Relaxed structures from a DFT study of these cases:
- an N vacancy with added 2 H near the interface of SiO2 on GaN(1-100)
- an N vacancy near the interface of SiO2 on GaN(1-100)

They can include metastable forms and reference structures, such as a clean host or a free molecule. Learned potentials proposed many of the starting structures, and made any amorphous part.

A periodic cell (Ga80H6N79O70Si35, charge +2, net moment 1 μB), relaxed in r2SCAN:
270
Lattice="12.7344 0 0 0 10.3688 0 -0.7418 0.9081 25.2844" pbc="T T T"
N 10.866 4.712 0.535
Ga 10.887 2.734 0.616
Ga 1.385 2.803 0.649
N 1.369 4.757 0.646
N 4.564 4.827 0.58
Ga 10.923 7.946 0.647
Ga 1.379 8.052 0.593
N 1.444 10.039 0.57
N 7.705 4.62 0.699
Ga 4.536 8.043 0.729
Ga 7.73 8.013 0.667
N 10.833 9.901 0.651
Ga 4.581 2.876 0.765
N 4.607 10.005 0.787
Ga 7.716 2.701 0.928
N 7.685 9.974 0.883
Ga 12.509 0.25 1.478
Ga 12.48 5.442 1.494
Ga 2.958 5.485 1.542
N 2.966 2.238 1.646
N 12.504 2.197 1.562
Ga 6.147 5.431 1.618
Ga 9.306 5.38 1.585
N 9.327 7.325 1.619
N 2.917 7.426 1.631
N 6.14 7.371 1.64
N 12.541 7.394 1.582
Ga 9.322 0.219 1.714
Ga 2.974 0.287 1.652
N 9.381 2.16 1.726
Ga 6.13 0.266 1.801
N 6.094 2.205 1.807
Ga 12.501 2.844 3.395
N 2.959 4.829 3.393
N 9.326 4.791 3.438
N 12.497 4.805 3.356
Ga 9.333 7.997 3.446
Ga 12.519 8.036 3.406
N 12.512 9.996 3.361
Ga 9.352 2.84 3.51
Ga 2.954 2.873 3.46
N 6.137 4.817 3.463
Ga 2.935 8.044 3.455
Ga 6.143 8.018 3.472
N 9.333 9.95 3.519
N 2.952 10 3.467
Ga 6.132 2.868 3.572
N 6.134 9.964 3.582
Ga 1.342 0.277 4.335
Ga 10.933 5.449 4.327
Ga 1.35 5.457 4.304
Ga 4.526 0.273 4.415
Ga 7.748 0.254 4.426
Ga 10.947 0.253 4.354
N 1.349 2.231 4.355
N 4.52 2.225 4.427
N 7.753 2.21 4.432
N 10.949 2.208 4.396
Ga 7.741 5.449 4.365
Ga 4.532 5.467 4.35
N 1.349 7.407 4.38
N 4.531 7.41 4.384
N 7.74 7.392 4.395
N 10.941 7.397 4.37
Ga 1.352 2.875 6.18
Ga 4.538 2.879 6.23
Ga 7.748 2.869 6.24
Ga 10.928 2.869 6.208
N 1.358 4.83 6.163
N 4.547 4.83 6.196
N 7.741 4.822 6.212
N 10.923 4.825 6.184
Ga 1.359 8.061 6.201
Ga 4.541 8.059 6.209
Ga 7.739 8.053 6.218
Ga 10.934 8.053 6.198
N 1.351 10.014 6.187
N 4.534 10.007 6.243
N 10.931 10.004 6.207
N 7.742 10.001 6.26
Ga 2.935 0.291 7.112
Ga 6.133 0.283 7.126
Ga 9.345 0.285 7.127
Ga 12.511 0.285 7.117
N 2.938 2.242 7.118
N 6.144 2.238 7.143
N 12.508 2.239 7.133
Ga 2.948 5.478 7.081
Ga 6.141 5.474 7.095
Ga 9.337 5.471 7.099
Ga 12.512 5.477 7.086
N 2.949 7.427 7.139
N 6.135 7.423 7.146
N 9.342 7.421 7.135
N 9.341 2.24 7.164
N 12.517 7.426 7.165
Ga -0.232 2.894 8.942
Ga 2.953 2.894 8.925
N 2.961 4.848 8.926
N 6.146 4.844 8.947
N -0.222 4.854 8.946
Ga 9.342 8.09 8.946
Ga 6.147 2.89 8.954
Ga 9.327 2.889 8.984
N 9.334 4.845 8.962
Ga -0.202 8.084 8.995
Ga 2.96 8.093 8.958
Ga 6.127 8.08 8.967
N -0.229 10.029 8.967
N 2.94 10.035 8.951
N 6.127 10.024 8.966
N 9.332 10.039 8.981
N 1.36 2.248 9.835
N 4.552 2.249 9.849
Ga 1.383 5.527 9.816
Ga 4.55 5.502 9.829
Ga 7.726 5.479 9.83
Ga 10.931 5.502 9.828
Ga 7.714 10.687 9.848
N 7.726 2.275 9.934
N 10.922 2.271 9.922
N 7.752 7.429 9.873
N 10.913 7.448 9.924
N 4.529 7.451 9.934
Ga 1.36 10.66 9.881
Ga 4.526 10.662 9.864
Ga 10.933 10.681 9.882
N 1.412 7.47 9.956
Ga 1.38 2.933 11.601
Ga 4.547 2.907 11.639
N 1.39 4.897 11.632
N 4.57 4.866 11.648
Ga 7.714 8.133 11.646
Ga 10.928 2.907 11.742
N 7.747 4.849 11.732
N 10.901 4.881 11.73
Ga 10.954 8.142 11.73
N 1.364 10.04 11.721
N 4.494 10.04 11.695
N 7.688 10.059 11.674
N 10.932 10.056 11.736
Ga 7.696 2.884 11.78
Ga 1.445 8.129 11.817
Ga 4.532 8.108 11.768
Ga 9.312 5.644 12.385
O -0.171 7.366 12.44
N 2.947 2.328 12.527
N 9.325 2.241 12.633
N -0.176 2.32 12.623
Ga -0.175 5.447 12.568
Ga 6.117 5.439 12.644
Ga 2.981 5.493 12.565
N 6.183 7.394 12.584
Ga 9.298 10.672 12.573
N 6.086 2.212 12.718
Ga 6.082 10.616 12.653
Ga 2.933 10.71 12.697
N 9.324 7.534 12.75
Ga -0.199 10.647 12.773
N 2.995 7.455 13.009
H 9.339 2.494 13.625
H 11.307 6.487 13.872
O 2.974 4.603 14.123
Si 0.055 2.952 14.241
Si 2.931 3.009 14.152
O 6.158 4.463 14.194
O -0.126 4.562 14.199
Si 6.176 8.009 14.229
O 5.921 9.584 14.167
O 9.06 9.908 14.197
H 2.837 10.389 14.178
Si 5.811 2.903 14.339
Si 9.024 8.335 14.367
O 1.525 2.522 14.799
O 4.303 2.497 14.827
Si 3.427 7.551 14.78
O 4.991 7.076 14.869
O 7.628 7.679 14.884
O 11.694 2.188 15.159
Si 11.028 6.614 15.262
O 6.696 2.135 15.429
O 10.179 7.953 15.442
O 3.546 8.941 15.636
O 10.196 5.359 15.722
O 2.409 6.62 15.727
H 0.631 6.679 15.67
O -0.246 6.989 16.04
O 8.618 3.473 16.34
Si 11.637 2.102 16.775
Si 7.452 2.451 16.804
Si 9.77 4.381 16.95
O 10.699 0.874 17.224
O 8.076 1.051 17.274
O 11.082 3.533 17.29
Si 3.798 9.077 17.251
O 0.365 1.975 17.42
Si 2.649 6.343 17.367
O 2.61 10.09 17.687
O 3.219 4.92 17.823
Si -0.098 7.409 17.752
O 3.616 7.544 17.811
O 0.208 8.968 17.869
O 5.18 9.563 17.945
O 6.637 3.122 18.021
O 1.153 6.454 18.029
Si 9.384 0.836 18.179
O 9.299 5.221 18.217
O 11.204 7.002 18.27
Si 1.414 9.719 18.704
O 9.232 9.79 18.881
Si 0.639 2.15 19.018
O 9.518 2.079 19.229
O 1.848 3.151 19.231
Si 3.158 4.059 19.224
Si 9.979 6.347 19.151
O 4.429 3.106 19.332
Si 5.967 2.667 19.435
O 8.805 7.37 19.474
Si 5.586 9.926 19.511
O 0.945 11.01 19.527
O 6.079 1.08 19.568
O 1.972 8.594 19.695
O 12.077 2.732 19.765
Si 8.504 8.866 19.989
O 6.888 9.073 20.019
Si 10.668 2.238 20.386
O 10.681 5.716 20.448
O 4.24 9.801 20.432
O 3.086 5.035 20.5
O 6.669 3.285 20.758
O 10.9 0.754 20.917
Si 3.038 8.792 20.908
O 5.59 5.6 21.13
O 3.83 7.444 21.165
O 8.331 5.201 21.32
O 9.321 9.083 21.381
O 10.19 3.32 21.474
Si 4.032 5.9 21.479
Si 6.827 4.662 21.595
Si 9.9 4.902 21.622
O 12.03 8.908 21.811
Si 10.687 9.839 21.868
O 2.05 9.177 22.102
Si 0.578 9.277 22.785
O 10.441 5.463 23.045
O 3.563 5.682 23.03
O 0.308 10.867 23.074
O 6.718 4.64 23.207
O 10.557 10.438 23.35
O 2.617 0.896 23.81
O 8.213 11.041 23.802
O 8.302 6.578 23.944
O 5.423 11.067 23.855
O 5.642 6.805 24.078
O 0.575 8.421 24.145
Si 1.079 1.291 24.227
Si 9.889 6.414 24.239
Si 9.732 1.051 24.297
O 0.763 2.854 24.33
Si 6.915 5.851 24.256
Si 4.047 6.577 24.299
O 10.061 2.62 24.372
O 10.46 7.89 24.386
O 3.465 8.053 24.449
H 7.059 8.714 24.445
Si 6.855 1.158 24.525
Si 4.023 1.302 24.466
O 4.076 2.897 24.506
O 6.953 2.727 24.66
H 0.636 6.015 24.968

A periodic cell (Ga80H6N79O70Si35, charge +2, net moment 1 μB), relaxed in r2SCAN:
270
Lattice="12.7344 0 0 0 10.3688 0 -0.7418 0.9081 25.2844" pbc="T T T"
N 10.873 4.719 0.503
Ga 10.893 2.746 0.615
Ga 1.394 2.802 0.64
N 1.379 4.758 0.646
N 4.568 4.843 0.591
Ga 10.928 7.95 0.635
Ga 1.389 8.05 0.597
N 10.843 9.906 0.642
N 1.456 10.035 0.574
N 7.706 4.633 0.711
Ga 7.738 8.024 0.671
Ga 4.542 8.061 0.75
Ga 4.588 2.889 0.762
N 4.616 10.018 0.796
Ga 7.725 2.713 0.925
N 7.693 9.986 0.889
Ga 12.518 0.252 1.469
Ga 12.482 5.443 1.477
N 2.973 2.245 1.648
N 12.513 2.201 1.561
Ga 6.151 5.442 1.628
Ga 9.318 5.387 1.573
Ga 2.963 5.49 1.55
N 9.337 7.331 1.621
N 2.923 7.43 1.647
N 12.543 7.394 1.579
Ga 9.335 0.226 1.708
Ga 2.981 0.294 1.653
N 9.389 2.169 1.729
N 6.149 7.383 1.651
Ga 6.139 0.278 1.803
N 6.101 2.217 1.809
Ga 12.511 2.846 3.391
N 2.967 4.831 3.404
N 9.336 4.797 3.436
N 12.504 4.808 3.352
Ga 9.344 8 3.443
Ga 12.527 8.036 3.4
N 12.523 9.997 3.359
Ga 9.361 2.845 3.51
Ga 2.962 2.876 3.461
N 6.143 4.823 3.476
Ga 2.942 8.048 3.462
Ga 6.152 8.024 3.479
N 2.962 10.004 3.472
N 9.344 9.954 3.518
Ga 6.14 2.875 3.574
N 6.144 9.971 3.587
Ga 1.352 0.28 4.332
Ga 10.958 0.256 4.349
Ga 1.355 5.458 4.305
Ga 10.942 5.45 4.324
Ga 4.535 0.277 4.418
Ga 7.76 0.257 4.423
N 1.357 2.233 4.359
N 4.528 2.229 4.434
N 7.761 2.214 4.436
N 10.959 2.21 4.397
Ga 4.538 5.47 4.362
Ga 7.752 5.452 4.367
N 1.355 7.409 4.386
N 4.539 7.413 4.395
N 7.752 7.395 4.398
N 10.953 7.398 4.372
Ga 1.364 2.876 6.181
Ga 4.548 2.879 6.236
Ga 7.755 2.869 6.242
Ga 10.937 2.87 6.206
N 1.367 4.83 6.172
N 4.553 4.832 6.215
N 7.751 4.823 6.221
N 10.934 4.825 6.189
Ga 1.372 8.062 6.202
Ga 4.55 8.059 6.215
Ga 7.748 8.052 6.215
Ga 10.95 8.054 6.193
N 1.367 10.015 6.189
N 4.546 10.006 6.248
N 10.944 10.005 6.206
N 7.753 10 6.261
Ga -0.208 0.286 7.109
Ga 2.949 0.291 7.114
Ga 6.145 0.283 7.128
Ga 9.356 0.285 7.119
N 2.947 2.242 7.129
N 12.518 2.239 7.134
Ga 2.952 5.475 7.099
Ga 6.151 5.471 7.109
Ga 9.349 5.466 7.105
Ga 12.522 5.476 7.093
N 6.145 7.421 7.148
N 9.358 7.417 7.128
N 6.154 2.238 7.151
N 9.35 2.239 7.167
N -0.201 7.426 7.172
N 2.957 7.425 7.155
Ga -0.221 2.895 8.938
Ga 2.964 2.893 8.935
Ga 9.351 8.082 8.925
Ga 6.155 2.886 8.963
Ga 9.331 2.889 8.985
N 2.956 4.848 8.954
N 6.155 4.841 8.968
N 9.345 4.843 8.977
N -0.213 4.853 8.959
Ga -0.176 8.089 8.99
Ga 2.981 8.086 8.969
Ga 6.139 8.075 8.964
N -0.208 10.03 8.963
N 2.96 10.028 8.957
N 6.144 10.02 8.97
N 9.349 10.031 8.975
N 1.365 2.254 9.841
Ga 4.553 5.495 9.849
Ga 7.731 10.684 9.847
N 4.561 2.243 9.86
N 7.736 2.271 9.943
N 10.93 2.274 9.916
Ga 1.377 5.511 9.859
Ga 7.74 5.471 9.855
Ga 10.943 5.48 9.852
N 4.547 7.446 9.95
N 7.768 7.421 9.854
N 10.947 7.431 9.909
Ga 1.382 10.666 9.871
Ga 4.547 10.654 9.875
Ga 10.947 10.691 9.856
N 1.421 7.458 9.995
Ga 1.373 2.921 11.617
Ga 7.73 8.122 11.621
Ga 10.857 8.18 11.642
Ga 4.551 2.899 11.653
Ga 10.936 2.876 11.742
N 1.343 4.908 11.695
N 4.558 4.859 11.668
N 1.399 10.037 11.701
N 4.526 10.023 11.707
N 7.717 10.05 11.671
N 10.946 10.066 11.704
Ga 7.695 2.874 11.794
N 7.759 4.834 11.762
N 10.917 4.863 11.761
Ga 4.583 8.09 11.795
Ga 1.601 8.152 11.803
N 2.944 2.304 12.517
Ga 9.326 5.588 12.476
N -0.178 2.236 12.611
N 9.331 2.232 12.639
Ga 2.977 5.471 12.62
N 6.234 7.385 12.585
O -0.154 7.472 12.559
Ga 9.314 10.669 12.582
N 6.089 2.199 12.734
Ga -0.213 5.35 12.714
Ga 6.118 5.432 12.656
N 9.346 7.502 12.668
Ga -0.177 10.605 12.712
Ga 6.115 10.607 12.663
Ga 2.965 10.699 12.701
N 3.056 7.432 13.043
H -0.215 7.819 13.471
H 9.362 2.485 13.629
O 2.867 4.532 14.139
H -0.164 9.944 14.114
Si 2.888 2.943 14.158
O 6.074 4.458 14.192
Si 6.291 8.002 14.238
O 6.046 9.578 14.177
O 9.172 9.852 14.183
H 2.849 10.331 14.17
Si 0.016 2.792 14.263
O -0.19 4.4 14.279
Si 9.152 8.271 14.296
Si 5.773 2.893 14.354
O 1.499 2.366 14.773
O 4.269 2.448 14.817
O 5.117 7.074 14.875
Si 3.542 7.521 14.862
O 7.759 7.64 14.854
O 11.6 2.007 15.088
O 10.448 7.826 15.138
O 10.051 5.259 15.199
Si 11.22 6.4 15.174
O 6.644 2.176 15.479
O 3.665 8.942 15.653
O 2.646 6.542 15.797
O -0.448 6.55 16.329
O 8.155 3.977 16.402
Si 11.473 2.112 16.706
Si 9.593 4.588 16.652
Si 7.368 2.63 16.843
O 10.627 3.439 17.024
O 8.279 1.349 17.13
O 0.216 2.357 17.27
Si 3.873 9.106 17.278
O 10.783 0.828 17.388
Si 2.745 6.346 17.444
O 0.412 8.887 17.488
Si -0.01 7.334 17.706
O 2.72 10.176 17.663
O 9.657 5.727 17.755
O 3.661 7.606 17.887
O 3.372 4.955 17.971
O 5.261 9.585 17.971
O 6.534 3.046 18.142
O 1.275 6.447 18.114
Si 9.373 0.906 18.212
Si 1.384 9.762 18.478
O 11.485 7.316 18.718
O 8.998 9.854 18.816
Si 0.526 2.265 18.864
Si 10.148 6.488 19.1
O 0.747 0.695 19.159
O 1.774 3.187 19.153
O 9.457 2.082 19.327
O 4.306 2.862 19.343
Si 3.153 3.97 19.265
Si 5.867 2.557 19.537
O 8.893 7.388 19.515
O 1.826 8.749 19.634
Si 5.591 9.847 19.572
O 6.119 0.989 19.724
O 11.998 2.813 19.696
Si 8.477 8.867 19.988
O 6.854 8.948 20.092
O 10.574 5.505 20.293
Si 10.666 2.247 20.412
O 4.216 9.684 20.436
O 3.122 4.772 20.656
Si 2.926 8.746 20.816
O 10.999 0.758 20.887
O 6.479 3.274 20.852
O 3.562 7.296 20.947
O 5.558 5.685 21.165
O 8.257 5.122 21.324
O 9.319 9.17 21.347
Si 3.968 5.86 21.476
O 10.18 3.27 21.556
Si 6.736 4.668 21.626
Si 9.837 4.852 21.575
O 12.008 8.881 21.839
Si 10.708 9.864 21.846
O 2.029 9.101 22.094
Si 0.571 9.235 22.79
O 10.403 5.518 22.953
O 3.547 5.749 23.05
O 0.326 10.831 23.082
O 6.633 4.666 23.243
O 10.566 10.481 23.323
O 2.631 0.886 23.81
O 8.219 11.045 23.808
O 8.284 6.579 23.937
O 5.433 11.075 23.863
O 5.638 6.861 24.123
Si 1.091 1.274 24.223
Si 9.878 6.424 24.193
O 0.568 8.392 24.162
Si 9.739 1.066 24.287
O 0.77 2.837 24.33
Si 6.892 5.877 24.27
Si 4.043 6.619 24.317
O 10.062 2.635 24.38
O 10.441 7.902 24.37
H 7.086 8.734 24.45
Si 6.865 1.167 24.527
Si 4.03 1.306 24.467
O 4.076 2.901 24.509
O 3.453 8.09 24.472
O 6.971 2.736 24.66
H 0.654 6.023 24.97

A periodic cell (Ga80H6N79O70Si35, charge +1), relaxed in r2SCAN:
270
Lattice="12.7344 0 0 0 10.3688 0 -0.7418 0.9081 25.2844" pbc="T T T"
N 10.885 4.687 0.431
Ga 10.905 2.713 0.594
N 4.564 4.835 0.623
Ga 10.93 7.922 0.648
Ga 1.39 8.036 0.608
N 10.848 9.875 0.646
N 1.46 10.026 0.605
Ga 1.402 2.788 0.69
N 7.702 4.601 0.698
N 1.391 4.74 0.675
Ga 7.737 8.01 0.685
Ga 4.589 2.878 0.803
Ga 4.546 8.055 0.798
N 4.617 10.009 0.827
N 7.694 9.98 0.901
Ga 7.73 2.692 0.954
Ga 12.518 0.229 1.495
Ga 9.328 5.353 1.548
Ga 12.478 5.415 1.475
N 12.51 2.179 1.581
Ga 6.163 5.421 1.649
Ga 2.965 5.474 1.596
N 9.338 7.302 1.626
N 12.546 7.367 1.589
Ga 9.345 0.201 1.722
Ga 2.983 0.277 1.694
N 9.405 2.145 1.731
N 2.98 2.228 1.691
N 2.919 7.416 1.674
N 6.158 7.364 1.678
Ga 6.144 0.261 1.835
N 6.107 2.2 1.839
Ga 12.515 2.819 3.418
N 2.976 4.807 3.443
N 9.352 4.769 3.427
N 12.51 4.781 3.359
Ga 12.535 8.002 3.42
N 12.533 9.967 3.379
Ga 9.379 2.817 3.523
Ga 2.971 2.852 3.507
N 6.157 4.799 3.499
Ga 2.947 8.022 3.499
Ga 6.164 7.996 3.511
Ga 9.354 7.965 3.459
N 9.357 9.923 3.529
N 2.972 9.979 3.506
Ga 6.153 2.85 3.61
N 6.154 9.945 3.613
Ga 1.357 5.427 4.343
Ga 10.951 5.416 4.348
Ga 1.358 0.249 4.37
Ga 10.969 0.221 4.379
N 1.361 2.204 4.391
N 10.968 2.178 4.423
Ga 4.553 5.441 4.404
Ga 7.774 5.419 4.393
N 1.361 7.378 4.412
N 4.549 7.386 4.422
N 7.765 7.363 4.416
N 10.961 7.366 4.388
Ga 4.548 0.248 4.457
Ga 7.776 0.228 4.45
N 4.542 2.202 4.469
N 7.782 2.187 4.457
Ga 1.373 2.839 6.223
Ga 10.955 2.833 6.242
N 1.374 4.794 6.206
N 7.778 4.789 6.247
N 10.952 4.788 6.213
Ga 1.383 8.02 6.239
Ga 7.766 8.014 6.242
Ga 10.965 8.011 6.223
N 1.38 9.977 6.221
N 10.962 9.966 6.231
Ga 4.566 2.846 6.279
Ga 7.782 2.836 6.275
N 4.57 4.799 6.254
Ga 4.567 8.021 6.254
N 4.563 9.972 6.282
N 7.773 9.966 6.281
Ga 2.96 5.434 7.147
N 9.37 7.376 7.141
N -0.202 2.197 7.179
N 2.961 2.203 7.161
N 6.178 2.203 7.177
N 9.374 2.201 7.202
Ga -0.203 5.431 7.156
Ga 6.18 5.434 7.156
Ga 9.376 5.424 7.163
N -0.187 7.383 7.197
N 2.972 7.386 7.184
N 6.165 7.385 7.173
Ga -0.195 10.61 7.156
Ga 2.963 10.618 7.155
Ga 6.169 10.615 7.164
Ga 9.375 10.615 7.155
Ga 2.981 2.849 8.975
Ga -0.205 2.851 8.996
Ga 6.192 2.853 8.997
Ga 9.367 2.851 9.035
N -0.202 4.803 9.017
N 2.963 4.802 9
N 6.193 4.807 9.008
N 9.388 4.798 9.027
Ga -0.167 8.019 9.033
Ga 2.999 8.031 9.013
Ga 6.172 8.029 9.003
Ga 9.369 8.028 8.951
N -0.19 9.974 9.007
N 2.978 9.98 8.995
N 6.174 9.979 8.998
N 9.373 9.986 8.999
N 1.389 2.196 9.892
N 4.588 2.202 9.874
Ga 1.377 5.443 9.948
Ga 7.795 5.426 9.94
Ga 4.576 5.452 9.881
N 7.791 7.38 9.88
N 10.942 7.371 9.895
Ga 1.403 10.606 9.915
Ga 4.576 10.614 9.9
Ga 7.764 10.639 9.89
Ga 10.958 10.647 9.896
N 7.768 2.225 9.969
N 10.959 2.23 9.985
Ga 10.965 5.418 9.996
N 1.448 7.391 10.017
N 4.576 7.403 9.969
Ga 1.407 2.867 11.675
Ga 4.587 2.871 11.664
N 4.577 4.828 11.697
Ga 7.816 8.052 11.665
Ga 10.918 8.076 11.661
N 4.563 9.979 11.724
N 7.759 9.998 11.706
N 10.937 9.997 11.733
Ga 7.752 2.863 11.816
Ga 10.985 2.854 11.836
N 1.344 4.846 11.8
N 7.827 4.807 11.809
Ga 4.616 8.044 11.814
N 1.434 9.942 11.762
N 10.987 4.825 11.898
Ga 1.522 8.034 11.871
H -0.214 7.77 12.043
N 2.996 2.242 12.543
N 6.278 7.364 12.61
Ga -0.179 10.474 12.613
Ga 9.331 10.617 12.648
N -0.117 2.058 12.664
N 6.128 2.176 12.717
N 9.366 2.18 12.694
Ga 3.002 5.415 12.689
Ga 6.178 5.408 12.651
N 9.406 7.442 12.69
Ga 3.014 10.637 12.721
Ga 6.157 10.581 12.667
Ga 9.376 5.452 12.84
Ga -0.165 5.227 13.012
N 3.099 7.399 13.052
H 9.359 2.474 13.675
O 0.04 6.794 13.969
Si 2.962 2.857 14.195
O 2.864 4.442 14.194
O 6.014 4.461 14.19
O 6.102 9.579 14.195
O 9.316 9.771 14.239
H 2.888 10.282 14.187
Si 0.116 2.546 14.329
Si 5.827 2.882 14.322
Si 6.363 8.003 14.255
Si 9.254 8.173 14.313
O -0.284 4.075 14.42
O -0.255 9.362 14.386
O 9.385 5.107 14.629
O 1.622 2.204 14.84
O 4.357 2.378 14.837
Si 3.598 7.548 14.848
O 5.17 7.123 14.918
O 7.82 7.645 14.884
H 12.283 10.071 15.036
Si 12.135 7.759 15.082
O 11.876 1.539 15.169
O 10.516 7.66 15.168
O 6.808 2.227 15.384
O 3.661 8.972 15.661
O 2.729 6.542 15.762
O 10.263 3.271 16.229
Si 9.388 4.638 16.166
Si 11.315 2.138 16.586
O 7.936 4.163 16.676
Si 7.27 2.713 16.857
O 8.151 1.427 17.221
O -0.156 2.766 17.348
O 9.9 5.668 17.312
Si 3.855 9.194 17.277
O 10.697 0.904 17.407
Si 2.656 6.466 17.403
Si -0.076 7.714 17.376
O 0.375 9.273 17.52
O 2.778 10.348 17.652
O 1.089 6.649 17.772
O 3.509 7.741 17.921
O 6.186 2.949 18.007
O 5.257 9.602 17.991
O 3.279 5.144 18.084
Si 9.299 1.01 18.232
O 11.399 7.449 18.35
Si 1.422 10.046 18.486
Si 10.12 6.503 18.688
O 8.989 9.958 18.844
Si 0.351 2.548 18.87
O 0.797 1.018 19.077
O 1.55 3.544 19.098
O 8.838 7.414 19.091
O 9.417 2.226 19.294
O 4.063 2.841 19.319
Si 3.029 4.074 19.296
Si 5.649 2.576 19.479
Si 5.587 9.851 19.592
O 1.776 9.018 19.652
O 5.976 1.035 19.807
Si 8.495 8.807 19.846
O 11.919 2.916 19.898
O 10.436 5.595 20.008
O 6.883 8.965 20.051
Si 10.531 2.349 20.472
O 4.252 9.585 20.493
O 6.312 3.45 20.682
O 3.106 4.71 20.766
Si 2.863 8.789 20.817
O 3.269 7.249 20.872
O 10.778 0.839 20.953
O 8.13 5.324 21.162
O 5.452 5.86 21.205
O 9.39 8.969 21.212
Si 9.722 5.044 21.367
O 9.979 3.445 21.512
Si 6.641 4.796 21.522
Si 3.853 5.914 21.504
O 12.028 8.958 21.779
Si 10.652 9.833 21.798
O 2.02 9.157 22.13
O 10.334 5.705 22.743
Si 0.546 9.284 22.795
O 6.642 4.667 23.146
O 3.462 5.815 23.084
O 0.282 10.871 23.125
O 10.49 10.368 23.31
O 2.618 0.883 23.842
O 8.202 11.049 23.818
O 8.256 6.568 23.94
O 5.422 11.079 23.887
Si 9.861 6.436 24.119
O 5.618 6.815 24.131
Si 6.876 5.83 24.244
O 0.532 8.421 24.157
Si 9.741 1.015 24.283
Si 1.084 1.282 24.262
O 10.108 2.576 24.365
O 0.783 2.847 24.371
Si 4.024 6.625 24.357
O 10.425 7.899 24.371
Si 6.854 1.176 24.544
Si 4.02 1.3 24.499
O 4.063 2.896 24.544
O 3.464 8.107 24.512
H 7.057 8.718 24.462
O 6.955 2.75 24.667
H 0.681 5.987 24.993
